Relaxed structures from a DFT study of NH adsorbed on Al-terminated RuAl(100)

They can include metastable forms and reference structures, such as a clean host or a free molecule. Learned potentials proposed many of the starting structures, and made any amorphous part.

A slab (Al48HNRu36), relaxed in rev-vdW-DF2 with the first 48 atoms held:
86
Lattice="10.7907 0 0 -4.1503 9.9606 0 0 0 25" pbc="T T F"
Al 0 0 6
Al 4.15 0.83 6
Al 8.3 1.66 6
Al 1.66 2.49 6
Al 5.81 3.32 6
Al -0.83 4.15 6
Al 3.32 4.98 6
Al 7.471 5.81 6
Al 0.83 6.64 6
Al 4.98 7.471 6
Al -1.66 8.3 6
Al 2.49 9.131 6
Ru 2.075 0.415 7.496
Ru 6.225 1.245 7.496
Ru -0.415 2.075 7.496
Ru 3.735 2.905 7.496
Ru 7.886 3.735 7.496
Ru 1.245 4.565 7.496
Ru 5.395 5.395 7.496
Ru -1.245 6.225 7.496
Ru 2.905 7.056 7.496
Ru 7.055 7.886 7.496
Ru 0.415 8.716 7.496
Ru 4.565 9.546 7.496
Al 0 0 8.993
Al 4.15 0.83 8.993
Al 8.3 1.66 8.993
Al 1.66 2.49 8.993
Al 5.81 3.32 8.993
Al -0.83 4.15 8.993
Al 3.32 4.98 8.993
Al 7.471 5.81 8.993
Al 0.83 6.64 8.993
Al 4.98 7.471 8.993
Al -1.66 8.3 8.993
Al 2.49 9.131 8.993
Ru 2.075 0.415 10.489
Ru 6.225 1.245 10.489
Ru -0.415 2.075 10.489
Ru 3.735 2.905 10.489
Ru 7.886 3.735 10.489
Ru 1.245 4.565 10.489
Ru 5.395 5.395 10.489
Ru -1.245 6.225 10.489
Ru 2.905 7.056 10.489
Ru 7.055 7.886 10.489
Ru 0.415 8.716 10.489
Ru 4.565 9.546 10.489
Al 10.789 -0.001 11.962
Al 4.147 0.833 11.975
Al 8.301 1.658 11.962
Al 1.672 2.469 11.958
Al 5.801 3.33 11.97
Al -0.854 4.153 11.958
Al 3.342 4.973 11.977
Al 7.475 5.808 11.975
Al 0.815 6.657 11.977
Al 4.975 7.468 11.968
Al -1.647 8.296 11.97
Al 2.49 9.124 11.968
Ru 1.239 4.556 13.414
Ru 2.078 0.415 13.527
Ru 6.222 1.266 13.498
Ru -0.42 2.067 13.514
Ru 7.885 3.737 13.527
Ru 2.888 7.029 13.499
Ru 7.076 7.89 13.498
Ru 3.729 2.92 13.576
Ru 5.375 5.398 13.564
Ru -1.229 6.225 13.576
Ru 0.425 8.697 13.564
Ru 4.564 9.544 13.558
Al 4.156 0.825 14.787
Al 8.292 1.674 14.789
Al 1.638 2.519 14.772
Al 5.817 3.325 14.806
Al -0.795 4.141 14.772
Al 7.463 5.814 14.787
Al 5.018 7.475 14.759
Al -1.659 8.308 14.806
Al 2.48 9.167 14.759
Al -4.134 9.958 14.789
Al 3.271 4.97 14.915
Al 0.84 6.591 14.915
N 2.414 6.319 15.91
H 2.808 6.909 16.655
